Relaxed surfaces of In6TeW2O18 (P321)

Miller indices refer to the conventional cell with roughly a = 8.9 Å, c = 4.8 Å. A slab's termination, or an adsorbate's site, needn't be the most stable one. Unless it was free, the lattice is the bulk crystal's, which may come from another functional.

A (10-11) slab (18 In, 54 O, 3 Te and 6 W atoms), relaxed in r2SCAN with the first 32 atoms held:
81
Lattice="8.9117 0 0 4.4559 9.1093 0 0 0 27.1128" pbc="T T F"
O 5.788 8.439 11.543
O 11.956 8.556 11.47
O 3.044 4.296 11.64
O 5.788 4.413 11.567
In 11.526 6.426 11.555
O 9.061 8.492 11.856
In 6.108 1.027 12.085
O 7.651 2.297 12.835
In 7.605 4.509 12.757
O 4.536 2.342 12.865
W 4.456 4.259 12.941
O 1.468 1.994 13.025
O 4.249 6.171 13.024
O 7.46 6.581 13.055
O 10.214 6.362 13.192
In 5.607 7.712 13.605
Te 8.912 7.712 13.605
O 10.214 9.062 14.018
O 8.705 0.143 14.185
O 5.924 4.32 14.185
O 7.46 8.842 14.155
W 8.912 2.055 14.269
O 8.991 3.972 14.344
O 3.195 4.017 14.375
In 3.149 1.805 14.452
In 10.564 5.287 15.125
O 9.061 6.931 15.353
O 1.332 1.901 15.643
O 7.5 2.018 15.57
O 11.956 6.867 15.74
O 5.788 6.984 15.666
In 11.526 8.997 15.655
O 11.856 6.239 7.109
O 3.185 2.258 7.369
O 5.905 1.852 7.542
In 2.774 4.347 7.635
O 9.027 5.996 7.746
In 10.563 7.508 8.083
W 4.43 1.766 8.593
O 8.972 8.947 8.595
O 12.095 8.892 8.713
In 7.48 1.954 8.933
O 4.377 3.796 8.891
O 7.416 4.045 8.854
O 10.182 3.803 9.003
O 5.902 8.392 8.973
Te 8.875 5.177 9.407
In 5.664 5.174 9.631
O 10.17 6.491 9.989
O 3.148 1.48 10.097
O 7.432 6.306 10.064
O 4.193 6.642 10.053
W 4.514 8.55 10.084
O 9.023 1.408 10.216
O 5.79 1.829 10.156
In 7.639 8.429 10.271
In 1.658 2.72 10.93
O 8.989 4.317 11.172
O 4.465 1.948 16.15
In 6.029 3.498 16.208
O 4.487 4.892 16.94
In 7.607 6.947 16.9
O 10.482 4.31 16.985
O 7.574 4.699 17.136
W 4.528 6.795 17.054
O 13.058 8.715 17.256
O 7.469 9.039 17.316
O 10.23 9.018 17.264
In 1.167 1.057 17.545
Te 4.42 1.139 17.955
W 9.156 4.308 18.194
O 5.862 6.925 18.242
O 8.763 2.554 18.331
O 5.308 2.771 18.413
O 8.936 6.302 18.422
O 2.8 2.103 18.55
In 3.336 4.154 18.532
O 3.173 6.401 18.584
In 10.443 7.642 18.856
O 4.794 0.14 19.553
O 10.292 4.438 19.602

A (30-32) slab (36 In, 108 O, 6 Te and 12 W atoms), relaxed in r2SCAN:
162
Lattice="8.9117 0 0 0 21.1896 0 0 0 26.4932" pbc="T T F"
O 8.103 19.125 6.984
O 7.514 11.666 7.29
O 1.353 11.579 7.49
O 1.772 18.694 7.761
O 3.478 13.962 7.908
O 8.802 13.861 8.286
O 0.46 21.107 8.307
W 8.733 12.029 8.418
W 0.148 19.26 8.387
In 2.97 12.108 8.702
O 6.032 14.532 8.74
O 0.232 3.244 8.773
O 0.829 6.749 8.827
In 1.693 4.708 8.854
Te 4.341 15.271 8.915
O 2.634 16.191 8.946
O 2.966 3.034 9.039
O 3.299 9.953 8.988
O 5.013 17.065 9.02
O 8.594 17.288 8.992
In 1.326 1.507 9.128
In 1.595 8.884 9.064
O 5.826 2.996 9.153
O 8.888 10.056 9.158
In 0.602 15.464 9.245
In 3.026 18.253 9.397
O 5.897 9.49 9.56
O 7.414 19.465 9.727
O 4.385 5.115 10.119
O 4.641 11.923 10.121
O 7.628 12.047 10.132
O 1.46 12.418 10.052
In 7.622 3.348 10.242
O 7.522 5.458 10.179
In 6.91 17.393 10.206
O 1.354 19.179 10.235
W 4.503 3.286 10.346
O 4.539 19.437 10.383
In 6.198 20.997 10.412
O 4.593 1.243 10.628
W 4.583 10.135 10.586
O 7.794 1.24 10.694
In 6.333 13.574 10.665
O 4.373 14.796 10.73
O 1.428 5.253 10.788
Te 0.046 6.598 10.759
In 5.653 6.687 10.815
In 7.626 10.012 10.812
O 7.502 7.834 10.866
O 4.149 8.115 10.899
O 7.64 15.333 10.919
O 1.189 8.098 11.004
O 1.514 0.968 11.098
O 1.334 15.291 11.19
O 5.924 3.472 11.687
O 3.232 3.172 11.842
O 2.998 10.318 11.75
O 3.08 17.647 11.781
O 0.052 3.157 12.013
In 1.478 12.08 12.048
O 5.823 17.55 12.031
O 5.764 10.187 12.072
O 8.688 17.371 12.175
Te 4.497 18.894 12.248
In 1.177 18.978 12.249
In 3.277 1.003 12.299
W 0.013 1.275 12.318
In 3.117 15.567 12.263
O 0.068 10.46 12.4
O 5.779 20.329 12.445
In 2.693 8.352 12.456
W 8.854 15.592 12.515
O 8.704 20.588 12.546
O 0.049 6.127 12.595
In 1.688 4.427 12.74
O 8.889 13.548 12.669
O 3.063 20.115 12.654
O 5.843 13.117 12.755
O 3.009 13.369 12.762
O 5.853 6.24 12.885
O 3.01 6.176 13.008
O 7.466 1.462 13.485
O 1.397 1.399 13.608
O 7.464 15.46 13.731
O 1.387 15.711 13.738
In 6.143 3.212 13.753
O 7.519 8.714 13.839
O 4.433 15.281 13.824
O 4.504 1.511 13.898
O 4.248 8.24 13.947
O 1.323 8.5 14.048
W 4.398 13.237 13.978
In 7.149 20.477 14.037
O 4.524 18.368 14.093
W 4.469 6.363 14.175
In 7.733 6.636 14.194
Te 0.041 9.934 14.246
In 5.633 9.851 14.244
In 7.573 13.262 14.23
O 4.232 11.457 14.318
In 5.934 16.748 14.445
O 1.308 18.642 14.422
O 4.508 4.482 14.48
O 1.368 11.278 14.462
O 7.688 4.466 14.651
O 7.536 11.182 14.712
O 7.454 18.511 14.743
O 1.469 4.166 14.806
O 5.79 13.537 15.303
O 5.97 6.671 15.395
O 5.645 20.731 15.489
O 3.184 13.495 15.574
O 8.605 20.714 15.595
O 3.046 20.994 15.627
In 1.197 0.952 15.678
Te 4.502 1.041 15.734
O 5.884 2.386 15.705
In 3.17 18.816 15.681
O 3.338 6.399 15.799
O 8.829 14.032 15.763
In 1.877 15.255 15.829
O 0.138 6.396 15.865
W 0.127 18.693 15.907
W 0.047 4.353 16.148
In 1.742 7.832 16.081
O 0.083 9.391 16.11
O 3.066 2.181 16.315
In 3.166 4.291 16.251
O 5.81 9.649 16.258
In 2.454 11.435 16.287
O 8.841 2.524 16.374
O 5.916 16.41 16.441
O 3.172 16.781 16.361
O 0.185 16.905 16.372
O 2.958 9.363 16.766
O 1.441 19.339 16.933
In 7.482 10.575 17.096
In 5.058 13.365 17.248
O 1.37 4.642 17.34
O 4.433 18.773 17.335
In 5.782 6.131 17.365
In 6.051 19.944 17.429
O 7.422 4.604 17.454
O 4.138 11.541 17.501
O 0.557 11.763 17.473
O 7.09 12.637 17.548
O 7.754 18.876 17.506
In 6.149 2.931 17.639
Te 8.797 13.558 17.578
O 5.285 0.89 17.666
O 4.688 4.394 17.72
O 1.576 14.296 17.753
In 7.426 16.721 17.791
W 4.603 9.569 18.106
W 4.277 16.799 18.075
O 4.916 7.721 18.187
O 4.346 14.968 18.207
O 7.934 14.867 18.585
O 6.227 10.135 18.732
O 5.809 17.25 19.003
O 3.058 17.163 19.203
O 3.647 9.704 19.51

A (10-11) slab (18 In, 54 O, 3 Te and 6 W atoms), relaxed in r2SCAN with the first 27 atoms held:
81
Lattice="8.9117 0 0 4.4559 9.1093 0 0 0 26.3667" pbc="T T F"
In 7.605 1.938 11.47
O 12.106 8.836 11.547
O 8.991 8.881 11.578
W 4.456 1.688 11.653
O 4.249 3.6 11.737
O 5.924 8.533 11.737
O 7.46 4.01 11.767
O 10.214 3.791 11.905
In 5.607 5.141 12.317
Te 8.912 5.141 12.317
O 10.214 6.491 12.73
O 5.924 1.75 12.897
O 7.46 6.272 12.867
O 4.249 6.682 12.898
W 4.456 8.594 12.981
O 3.195 1.446 13.087
O 8.991 1.401 13.057
In 7.605 8.344 13.165
In 1.652 2.717 13.837
O 9.061 4.361 14.066
O 11.956 8.556 14.282
O 5.788 4.413 14.379
In 11.526 6.426 14.367
O 5.788 8.439 14.355
O 3.044 4.296 14.452
O 9.061 8.492 14.668
In 6.108 1.027 14.897
O 8.934 7.792 6.437
O 3.413 6.71 7.328
O 7.113 1.474 7.38
O 4.21 1.29 7.604
O 0.937 0.778 7.693
In 12.409 8.776 7.688
O 5.968 6.038 7.781
Te 8.979 2.653 7.862
W 8.867 8.657 7.907
In 5.665 2.673 8.335
O 7.422 3.786 8.591
O 10.224 3.854 8.611
O 4.22 4.145 8.672
W 4.417 6.064 8.703
O 10.416 8.328 8.822
O 7.549 7.983 8.971
In 7.441 5.726 9.263
O 4.479 7.901 9.328
In 1.479 0.267 9.74
O 8.851 1.809 9.769
O 2.966 5.928 10.102
In 2.595 3.861 10.171
O 5.783 1.827 10.305
O 5.697 5.811 10.348
O 3.034 1.704 10.363
O 9.033 5.958 10.576
In 10.658 7.486 10.805
In 7.709 4.522 15.629
W 4.457 4.285 15.675
O 1.456 2.102 15.819
O 4.599 2.387 15.839
O 4.157 6.153 15.842
O 10.108 6.274 15.865
O 7.441 6.592 16.004
O 7.465 2.393 16.113
In 5.559 7.687 16.486
Te 8.929 7.719 16.455
O 10.322 9.029 16.71
O 8.806 0.259 17.033
O 5.951 4.588 16.983
O 7.518 8.874 17.065
W 9.299 2.046 17.264
O 3.305 4.001 17.313
O 9.038 3.989 17.396
In 3.55 1.738 17.628
In 10.767 5.452 17.715
In 6.433 3.01 18.101
O 9.394 7.033 18.191
O 4.723 7.032 18.415
In 11.477 9.071 18.415
O 1.678 1.939 18.506
O 12.183 7.088 18.461
O 5.21 1.565 18.828
O 7.935 1.831 18.821

A (11-21) slab (24 In, 72 O, 4 Te and 8 W atoms), relaxed in r2SCAN with the first 43 atoms held:
108
Lattice="10.1408 0 0 -1.6067 10.0127 0 0 0 27.6014" pbc="T T F"
O 6.8 0.986 11.453
In 2.315 2.716 11.544
O 2.833 4.749 11.496
In 8.07 5.978 11.938
In 4.624 8.915 11.938
O 1.826 0.605 11.996
O 3.851 6.97 12.093
In 8.379 9.831 12.108
O 7.943 3.828 12.241
In 6.07 2.71 12.476
In 1.714 6.423 12.476
O 4.039 1.887 12.579
O -0.104 5.334 12.723
O 6.55 8.711 12.748
W 3.453 0.085 12.884
W -0.441 3.448 12.915
O 5.259 4.744 12.941
O 9.253 1.597 13.161
O 1.146 8.338 13.228
O 1.367 3.141 13.499
O 3.533 9.635 13.676
O 7.563 6.422 13.926
O 8.581 9.042 14.193
O 2.522 5.81 14.421
O 6.533 2.209 14.498
Te 6.927 8.128 14.538
O 2.729 0.563 14.597
O 9.11 3.695 14.731
In 4.624 5.425 14.822
O 5.142 7.459 14.774
In 8.54 1.612 15.216
In 0.238 8.688 15.216
O 4.135 3.315 15.274
In 2.154 2.528 15.386
O 6.16 9.679 15.371
O 0.111 6.538 15.518
In 8.379 5.42 15.754
In 4.024 9.132 15.754
O 6.348 4.597 15.857
O 0.325 1.407 16.026
O 2.205 8.043 16.001
W 5.762 2.794 16.162
W 1.868 6.157 16.193
O 2.784 1.006 7.305
O 3.924 3.594 7.532
O 6.532 5.38 7.901
O 8.174 0.346 7.977
O 0.297 6.664 8.031
O 0.494 2.155 8.094
Te 2.415 2.653 8.077
O 3.004 8.228 8.158
In 0.062 0.106 8.521
In 5.808 3.624 8.583
O 1.581 4.321 8.641
In 2.347 6.401 8.687
O 8.066 7.982 8.656
O 5.646 1.242 8.882
In 6.127 7.092 8.907
In 2.216 9.884 9.006
O 7.712 2.729 9.245
In -0.564 3.689 9.285
O 0.148 9.167 9.266
W 7.325 0.773 9.526
O 4.234 5.95 9.479
W -0.468 7.325 9.511
O 2.935 1.957 9.726
O 8.913 5.578 9.936
O 5.373 8.918 9.861
O 9.206 0.617 10.315
O 1.178 6.925 10.459
O 5.256 3.717 10.64
O 6.248 6.35 10.978
O 0.249 3.123 11.154
O 2.607 9.536 11.236
Te 4.61 5.411 11.262
O -1.251 7.843 11.295
O 7.512 7.424 16.289
O 1.483 4.316 16.549
O 5.089 1.067 16.605
O 3.707 5.88 16.793
O 7.515 2.355 16.905
O -0.365 9.114 17.163
O 2.394 1.723 17.501
O 4.881 8.553 17.63
O 8.884 4.792 17.664
Te 0.704 0.844 17.88
O 5.298 3.314 17.939
O 1.347 6.409 18.072
O 9.021 0.16 18.157
In 7.111 8.081 18.292
In 4.552 5.216 18.649
In 4.122 1.652 18.694
O -0.028 2.425 18.699
In 1.256 4.169 18.727
In 7.803 1.824 18.887
O 6.558 6.035 18.917
In 0.55 8.216 18.891
O 2.406 9.348 19.249
W 8.364 5.238 19.279
O 8.779 7.209 19.274
W 4.237 8.75 19.297
O 5.98 0.863 19.394
O 3.171 3.771 19.367
O 1.361 0.117 19.491
O 3.821 7.033 19.644
O 7.578 3.7 19.858
O -0.183 5.028 20.103
O 5.807 8.852 20.132

A (01-11) slab (18 In, 54 O, 3 Te and 6 W atoms), relaxed in r2SCAN with the first 32 atoms held:
81
Lattice="8.9117 0 0 -4.4559 9.1093 0 0 0 26.9198" pbc="T T F"
O 1.452 2.573 11.088
O 2.988 7.141 11.13
O 7.609 2.354 11.225
In 7.26 0.146 11.35
O 4.662 2.422 11.47
In 6.298 3.856 11.88
O 4.662 5.29 12.29
In -1.652 7.566 12.41
O -1.302 5.358 12.535
O 2.988 0.571 12.63
O 1.452 5.138 12.672
O 5.717 0.268 12.82
O -0.08 0.276 12.874
In 1.307 1.938 13.082
W 4.456 1.664 13.227
O 3.124 2.968 13.687
O 5.867 2.851 13.76
O -0.15 3.227 13.871
Te 0 5.141 13.93
In 3.304 5.141 13.93
O -0.15 7.055 13.989
O -3.044 7.431 14.1
O 3.124 7.314 14.173
W 4.456 8.618 14.632
In 1.307 8.344 14.777
O 1.261 0.905 15.039
O 4.376 0.897 14.985
O 7.444 0.602 15.23
O 1.452 5.144 15.187
O -1.302 4.924 15.325
In 7.26 2.717 15.45
O 4.662 4.992 15.57
O 0.657 9.019 7.398
In 5.934 1.687 8.205
O 4.532 3.051 8.212
O -1.535 7.139 8.272
O -1.332 2.968 8.359
O 1.379 2.568 8.515
In -1.603 5.132 8.662
O 1.019 6.622 8.677
O 4.561 6.835 8.844
W 0.128 8.159 8.908
In -3.068 8.473 9.186
O 3.155 0.377 9.351
O -0.23 0.649 9.651
In 3.209 2.612 9.683
O 5.883 0.233 9.756
Te 0.033 2.566 9.78
O -0.157 4.472 10.019
O 3.057 4.793 10.089
O 5.86 4.844 10.069
W 4.379 6.041 10.475
In 1.251 5.867 10.711
O -0.163 7.451 10.816
O -3.216 7.471 11.049
In -2.599 6.453 15.944
O 4.642 7.886 16.445
In 2.879 0.958 16.498
O 3.005 3.11 16.822
O 1.363 7.815 16.795
O -1.325 7.928 16.842
O 5.783 2.8 16.908
O -0.067 2.873 16.909
In 1.463 4.568 17.174
W 4.495 4.203 17.37
O 5.906 5.465 17.809
O 3.212 5.572 17.855
O -0.036 5.753 17.852
In 3.16 7.746 17.913
O 1.447 0.938 18.161
Te 0.018 7.691 18.241
O 4.307 0.518 18.339
W 0.171 2.109 18.519
O 7.729 0.717 18.696
In 5.866 1.786 18.829
O 4.623 3.496 19.053
In -1.509 5.133 19.213
O 1.076 3.433 19.277
O 1.559 7.666 19.33
O -1.475 3.095 19.473
O -1.205 7.162 19.62

A (11-20) slab (18 In, 54 O, 3 Te and 6 W atoms), relaxed in r2SCAN with the first 27 atoms held:
81
Lattice="4.839 0 0 0 15.4356 0 0 0 27.1459" pbc="T T F"
In 2.42 7.718 11.826
O 3.772 0.666 12.216
O 1.067 14.77 12.216
O 3.479 5.868 12.256
O 1.36 9.568 12.256
In 2.42 2.264 12.361
O 1.31 4.178 12.407
O 3.529 11.257 12.407
In 2.42 13.172 12.361
O 1.31 6.721 13.461
O 3.529 8.715 13.461
Te 0 0 13.668
O 3.479 3.561 13.748
W 2.397 5.145 13.668
W 2.442 10.29 13.668
O 1.36 11.874 13.748
O 1.067 1.59 13.817
O 3.772 13.845 13.817
In 0 7.718 14.82
O 3.772 0.925 14.97
O 3.479 6.006 15
O 1.36 9.429 15
O 1.067 14.511 14.97
O 1.31 4.536 15.136
O 3.529 10.899 15.136
In 0 2.862 15.32
In 0 12.574 15.32
In 2.42 0 7.672
O 1.48 1.742 7.719
O 1.08 7.081 7.719
O 3.759 8.355 7.719
O 3.359 13.694 7.719
O 3.216 3.787 7.962
O 1.623 11.648 7.962
In 2.194 5.544 8.309
In 2.645 9.891 8.309
O 3.65 1.099 9.005
O 1.189 14.337 9.005
W 2.423 2.61 9.137
W 2.416 12.825 9.137
Te 0 7.718 9.151
O 1.135 4.077 9.355
O 3.814 6.131 9.401
O 1.025 9.305 9.401
O 3.704 11.359 9.355
In 0 0 10.385
O 1.369 1.695 10.519
O 1.115 6.776 10.452
O 3.724 8.66 10.452
O 3.47 13.741 10.519
O 3.454 3.198 10.667
O 1.385 12.237 10.667
In 4.788 4.819 10.924
In 0.051 10.617 10.924
In 2.42 0 16.223
O 1.438 1.878 16.718
O 0.884 6.867 16.708
O 3.955 8.569 16.708
O 3.401 13.557 16.718
In 2.387 5.42 16.757
In 2.452 10.016 16.757
O 3.66 3.651 17.018
O 1.179 11.785 17.018
O 3.524 1.004 17.841
O 1.315 14.432 17.841
O 1.432 4.059 18.208
Te 0 7.718 18.24
O 3.407 11.376 18.208
W 2.373 2.458 18.339
O 3.41 6.378 18.274
O 1.429 9.058 18.274
W 2.466 12.978 18.339
In 0 0 19.004
In 4.535 4.778 19.044
In 0.304 10.657 19.044
O 1.312 1.516 19.495
O 0.784 6.513 19.483
O 4.055 8.923 19.483
O 3.527 13.919 19.495
O 3.532 3.1 19.643
O 1.307 12.335 19.643
